Relaxed structures: Li3YSc2S3Te3

Biaxial strain was applied to Li3YSc2S3Te3 in the (10-10) plane. Positive strain is tensile. Indices refer to the conventional cell of the ordered crystal (P31m). On the hexagonal axes of the simpler crystal in which Sc and Y aren't told apart, (10-10) is of the type {11-20}. The atoms and the rest of the lattice relaxed, so that the only stress is the imposed one.

Li3YSc2S3Te3 (P31m), relaxed in HSE06:
{"group": "P31m", "cell": {"a": 7.042, "c": 6.89}, "sites": [["Li", "3c", 0, 0.6677, 0.9965], ["S", "3c", 0, 0.6487, 0.6513], ["Sc", "2b", "1/3", "2/3", 0.4761], ["Te", "3c", 0, 0.3395, 0.2063], ["Y", "1a", 0, 0, 0.4864]]}

Li3YSc2S3Te3 (P31m), relaxed in HISS:
{"group": "P31m", "cell": {"a": 7.043, "c": 6.884}, "sites": [["Li", "3c", 0, 0.333, 0.0045], ["S", "3c", 0, 0.3515, 0.3489], ["Sc", "2b", "1/3", "2/3", 0.524], ["Te", "3c", 0, 0.6607, 0.7926], ["Y", "1a", 0, 0, 0.5131]]}

Li3YSc2S3Te3 (P31m), -1.6% biaxial strain in the (10-10) plane, relaxed in HSE06:
{"group": "Cm", "cell": {"a": 6.929, "b": 12.321, "c": 6.78, "beta": 90.0}, "sites": [["Li", "2a", 0.1723, 0.5, 0.998], ["Li", "4b", 0.1696, 0.1659, 0.9985], ["S", "2a", 0.1448, 0.5, 0.6525], ["S", "4b", 0.1729, 0.1759, 0.6525], ["Sc", "4b", 0.4992, 0.1668, 0.4756], ["Te", "2a", 0.3392, 0, 0.2026], ["Te", "4b", 0.3305, 0.3305, 0.2034], ["Y", "2a", 0.4995, 0.5, 0.4878]]}

Li3YSc2S3Te3 (P31m), -1.6% biaxial strain in the (10-10) plane, relaxed in PBEsol:
{"group": "Cm", "cell": {"a": 6.856, "b": 12.204, "c": 6.755, "beta": 90.0}, "sites": [["Li", "2a", 0.1745, 0.5, 0.9972], ["Li", "4b", 0.1696, 0.1652, 0.9978], ["S", "2a", 0.1435, 0.5, 0.6522], ["S", "4b", 0.1724, 0.1761, 0.6523], ["Sc", "4b", 0.499, 0.1668, 0.4758], ["Te", "2a", 0.3393, 0, 0.203], ["Te", "4b", 0.3306, 0.3305, 0.2038], ["Y", "2a", 0.4994, 0.5, 0.4891]]}

Li3YSc2S3Te3 (P31m), -1.6% biaxial strain in the (10-10) plane, relaxed in r2SCAN:
{"group": "Cm", "cell": {"a": 6.949, "b": 12.356, "c": 6.791, "beta": 90.0}, "sites": [["Li", "2a", 0.1722, 0.5, 0.998], ["Li", "4b", 0.1696, 0.1659, 0.9984], ["S", "2a", 0.145, 0.5, 0.6525], ["S", "4b", 0.1729, 0.1758, 0.6525], ["Sc", "4b", 0.4993, 0.1668, 0.4758], ["Te", "2a", 0.3388, 0, 0.2023], ["Te", "4b", 0.3305, 0.3306, 0.2032], ["Y", "2a", 0.4996, 0.5, 0.4882]]}

Li3YSc2S3Te3 (P31m), -0.8% biaxial strain in the (10-10) plane, relaxed in HSE06:
{"group": "Cm", "cell": {"a": 6.985, "b": 12.257, "c": 6.835, "beta": 90.0}, "sites": [["Li", "2a", 0.1699, 0.5, 0.9972], ["Li", "4b", 0.1678, 0.166, 0.9974], ["S", "2a", 0.1469, 0.5, 0.6519], ["S", "4b", 0.1744, 0.1758, 0.6519], ["Sc", "4b", 0.4996, 0.1667, 0.4758], ["Te", "2a", 0.3393, 0, 0.2045], ["Te", "4b", 0.3304, 0.3304, 0.2049], ["Y", "2a", 0.4998, 0.5, 0.487]]}

Li3YSc2S3Te3 (P31m), -0.8% biaxial strain in the (10-10) plane, relaxed in PBEsol:
{"group": "Cm", "cell": {"a": 6.912, "b": 12.133, "c": 6.81, "beta": 90.0}, "sites": [["Li", "2a", 0.1718, 0.5, 0.9965], ["Li", "4b", 0.1673, 0.1652, 0.9967], ["S", "2a", 0.146, 0.5, 0.6517], ["S", "4b", 0.1742, 0.176, 0.6517], ["Sc", "4b", 0.4995, 0.1667, 0.476], ["Te", "2a", 0.3394, 0, 0.2049], ["Te", "4b", 0.3304, 0.3304, 0.2053], ["Y", "2a", 0.4997, 0.5, 0.4883]]}

Li3YSc2S3Te3 (P31m), -0.8% biaxial strain in the (10-10) plane, relaxed in r2SCAN:
{"group": "Cm", "cell": {"a": 7.005, "b": 12.291, "c": 6.846, "beta": 90.0}, "sites": [["Li", "2a", 0.1699, 0.5, 0.9972], ["Li", "4b", 0.1677, 0.166, 0.9974], ["S", "2a", 0.147, 0.5, 0.6519], ["S", "4b", 0.1744, 0.1757, 0.652], ["Sc", "4b", 0.4997, 0.1667, 0.476], ["Te", "2a", 0.339, 0, 0.2042], ["Te", "4b", 0.3304, 0.3305, 0.2046], ["Y", "2a", 0.4998, 0.5, 0.4875]]}

Li3YSc2S3Te3 (P31m), +0.8% biaxial strain in the (10-10) plane, relaxed in HSE06:
{"group": "Cm", "cell": {"a": 7.098, "b": 12.14, "c": 6.945, "beta": 90.0}, "sites": [["Li", "2a", 0.1657, 0.5, 0.9957], ["Li", "4b", 0.1648, 0.1663, 0.9955], ["S", "2a", 0.1503, 0.5, 0.6507], ["S", "4b", 0.1767, 0.1756, 0.6506], ["Sc", "4b", 0.0003, 0.3334, 0.4762], ["Te", "2a", 0.3397, 0, 0.2082], ["Te", "4b", 0.3302, 0.3302, 0.2078], ["Y", "2a", 0.0002, 0, 0.4858]]}

Li3YSc2S3Te3 (P31m), +0.8% biaxial strain in the (10-10) plane, relaxed in PBEsol:
{"group": "Cm", "cell": {"a": 7.023, "b": 12.007, "c": 6.92, "beta": 90.0}, "sites": [["Li", "2a", 0.3337, 0, 0.005], ["Li", "4b", 0.3303, 0.3345, 0.0052], ["S", "2a", 0.3169, 0, 0.3495], ["S", "4b", 0.3439, 0.3242, 0.3495], ["Sc", "4b", 0.167, 0.1666, 0.5235], ["Te", "2a", 0.0063, 0, 0.7915], ["Te", "4b", 0.4968, 0.1699, 0.7919], ["Y", "2a", 0.1669, 0.5, 0.5131]]}

Li3YSc2S3Te3 (P31m), +0.8% biaxial strain in the (10-10) plane, relaxed in r2SCAN:
{"group": "Cm", "cell": {"a": 7.118, "b": 12.175, "c": 6.956, "beta": 90.0}, "sites": [["Li", "2a", 0.1658, 0.5, 0.9956], ["Li", "4b", 0.1648, 0.1663, 0.9954], ["S", "2a", 0.1503, 0.5, 0.6507], ["S", "4b", 0.1767, 0.1755, 0.6507], ["Sc", "4b", 0.0002, 0.3334, 0.4765], ["Te", "2a", 0.3394, 0, 0.208], ["Te", "4b", 0.3304, 0.3303, 0.2076], ["Y", "2a", 0.0001, 0, 0.4862]]}

Li3YSc2S3Te3 (P31m), +1.6% biaxial strain in the (10-10) plane, relaxed in HSE06:
{"group": "Cm", "cell": {"a": 7.154, "b": 12.087, "c": 7.001, "beta": 90.0}, "sites": [["Li", "2a", 0.3306, 0, 0.005], ["Li", "4b", 0.3305, 0.3334, 0.0054], ["S", "2a", 0.3183, 0, 0.35], ["S", "4b", 0.3443, 0.3245, 0.3501], ["Sc", "4b", 0.1672, 0.1665, 0.5235], ["Te", "2a", 0.0065, 0, 0.7899], ["Te", "4b", 0.4969, 0.1699, 0.7908], ["Y", "2a", 0.1669, 0.5, 0.5147]]}

Li3YSc2S3Te3 (P31m), +1.6% biaxial strain in the (10-10) plane, relaxed in PBEsol:
{"group": "Cm", "cell": {"a": 7.079, "b": 11.95, "c": 6.974, "beta": 90.0}, "sites": [["Li", "2a", 0.3317, 0, 0.0057], ["Li", "4b", 0.3289, 0.3343, 0.0061], ["S", "2a", 0.3186, 0, 0.3502], ["S", "4b", 0.3451, 0.3243, 0.3503], ["Sc", "4b", 0.1673, 0.1665, 0.5232], ["Te", "2a", 0.0064, 0, 0.7897], ["Te", "4b", 0.4967, 0.17, 0.7904], ["Y", "2a", 0.1671, 0.5, 0.5137]]}

Li3YSc2S3Te3 (P31m), +1.6% biaxial strain in the (10-10) plane, relaxed in r2SCAN:
{"group": "Cm", "cell": {"a": 7.175, "b": 12.123, "c": 7.011, "beta": 90.0}, "sites": [["Li", "2a", 0.3307, 0, 0.0051], ["Li", "4b", 0.3305, 0.3335, 0.0054], ["S", "2a", 0.3184, 0, 0.35], ["S", "4b", 0.3442, 0.3246, 0.35], ["Sc", "4b", 0.1671, 0.1665, 0.5233], ["Te", "2a", 0.0063, 0, 0.7901], ["Te", "4b", 0.4971, 0.1698, 0.791], ["Y", "2a", 0.1669, 0.5, 0.5143]]}

Li3YSc2S3Te3 (P31m), +1.6% biaxial strain in the (10-10) plane, relaxed in HISS:
{"group": "Cm", "cell": {"a": 7.156, "b": 12.093, "c": 6.994, "beta": 90.0}, "sites": [["Li", "2a", 0.1634, 0.5, 0.9939], ["Li", "4b", 0.1643, 0.1669, 0.9936], ["S", "2a", 0.1514, 0.5, 0.6497], ["S", "4b", 0.1776, 0.1756, 0.6497], ["Sc", "4b", 0.0005, 0.3335, 0.4764], ["Te", "2a", 0.3397, 0, 0.2112], ["Te", "4b", 0.3303, 0.3301, 0.2104], ["Y", "2a", 0.0002, 0, 0.4858]]}

Li3YSc2S3Te3 (P31m), +1.6% biaxial strain in the (10-10) plane, other dimensions held, relaxed in HSE06:
{"group": "Cm", "cell": {"a": 7.154, "b": 12.196, "c": 7.001, "beta": 90.0}, "sites": [["Li", "2a", 0.3315, 0, 0.0048], ["Li", "4b", 0.3316, 0.3333, 0.0051], ["S", "2a", 0.3176, 0, 0.3509], ["S", "4b", 0.3433, 0.3246, 0.3509], ["Sc", "4b", 0.167, 0.1666, 0.5233], ["Te", "2a", 0.0066, 0, 0.7896], ["Te", "4b", 0.4968, 0.17, 0.7901], ["Y", "2a", 0.1668, 0.5, 0.515]]}

Li3YSc2S3Te3 (P31m), +1.6% biaxial strain in the (10-10) plane, other dimensions held, relaxed in PBEsol:
{"group": "Cm", "cell": {"a": 7.079, "b": 12.068, "c": 6.974, "beta": 90.0}, "sites": [["Li", "2a", 0.3329, 0, 0.0055], ["Li", "4b", 0.3304, 0.3342, 0.0057], ["S", "2a", 0.3177, 0, 0.3512], ["S", "4b", 0.3438, 0.3245, 0.3512], ["Sc", "4b", 0.167, 0.1666, 0.5229], ["Te", "2a", 0.0066, 0, 0.7893], ["Te", "4b", 0.4967, 0.17, 0.7897], ["Y", "2a", 0.1669, 0.5, 0.514]]}

Li3YSc2S3Te3 (P31m), +1.6% biaxial strain in the (10-10) plane, other dimensions held, relaxed in r2SCAN:
{"group": "Cm", "cell": {"a": 7.175, "b": 12.231, "c": 7.011, "beta": 90.0}, "sites": [["Li", "2a", 0.3316, 0, 0.005], ["Li", "4b", 0.3316, 0.3334, 0.0052], ["S", "2a", 0.3177, 0, 0.3509], ["S", "4b", 0.3432, 0.3247, 0.3509], ["Sc", "4b", 0.1669, 0.1666, 0.5231], ["Te", "2a", 0.0064, 0, 0.7898], ["Te", "4b", 0.497, 0.1698, 0.7904], ["Y", "2a", 0.1668, 0.5, 0.5145]]}
